Relaxed structures: P63/mmc InSe(0001) on R3m MoS2(0001)

4 cells of InSe(0001) on 7 of MoS2(0001), with [2-1-10] along [41-50]; the film is strained by +4.4% and +4.4% in the plane and −3.0% along its normal. The learned potential PET-MAD placed the film on the substrate, for up to three pairs of terminations. DFT then relaxed up to 6 Å on each side of the interface, with the rest of the substrate held and the rest of the film rigid, and the same atoms of each slab alone.

The strained slab of P63/mmc InSe(0001) alone (24 In and 24 Se atoms), relaxed in r2SCAN+rVV10:
48
Lattice="-1.5888 8.2555 0 -6.3551 -5.5037 0 0 0 34.56" pbc="T T F"
Se -5.447 -3.109 6.514
Se -2.268 -0.359 6.513
Se -6.24 1.019 6.512
Se -3.063 3.768 6.516
In -4.652 -0.815 7.683
In -1.471 1.934 7.683
In -5.446 3.312 7.683
In -2.268 6.063 7.684
In -4.654 -0.82 10.485
In -1.476 1.932 10.485
In -5.449 3.308 10.485
In -2.271 6.059 10.485
Se -5.449 -3.113 11.647
Se -2.271 -0.361 11.647
Se -6.243 1.015 11.647
Se -3.066 3.767 11.647
Se -4.652 -0.817 14.713
Se -1.475 1.935 14.713
Se -5.447 3.311 14.713
Se -2.269 6.062 14.713
In -5.447 -3.111 15.88
In -2.269 -0.359 15.88
In -6.241 1.017 15.88
In -3.064 3.769 15.88
In -5.448 -3.11 18.678
In -2.271 -0.359 18.678
In -6.243 1.017 18.678
In -3.065 3.769 18.678
Se -4.653 -0.818 19.847
Se -1.476 1.934 19.847
Se -5.448 3.31 19.847
Se -2.27 6.062 19.847
Se -5.448 -3.112 22.913
Se -2.27 -0.36 22.913
Se -6.242 1.016 22.913
Se -3.065 3.768 22.913
In -4.653 -0.818 24.08
In -1.476 1.934 24.08
In -5.448 3.31 24.08
In -2.27 6.061 24.08
In -4.652 -0.816 26.877
In -1.474 1.935 26.877
In -5.446 3.311 26.877
In -2.269 6.063 26.877
Se -5.446 -3.109 28.048
Se -2.269 -0.357 28.048
Se -6.241 1.019 28.048
Se -3.063 3.771 28.048
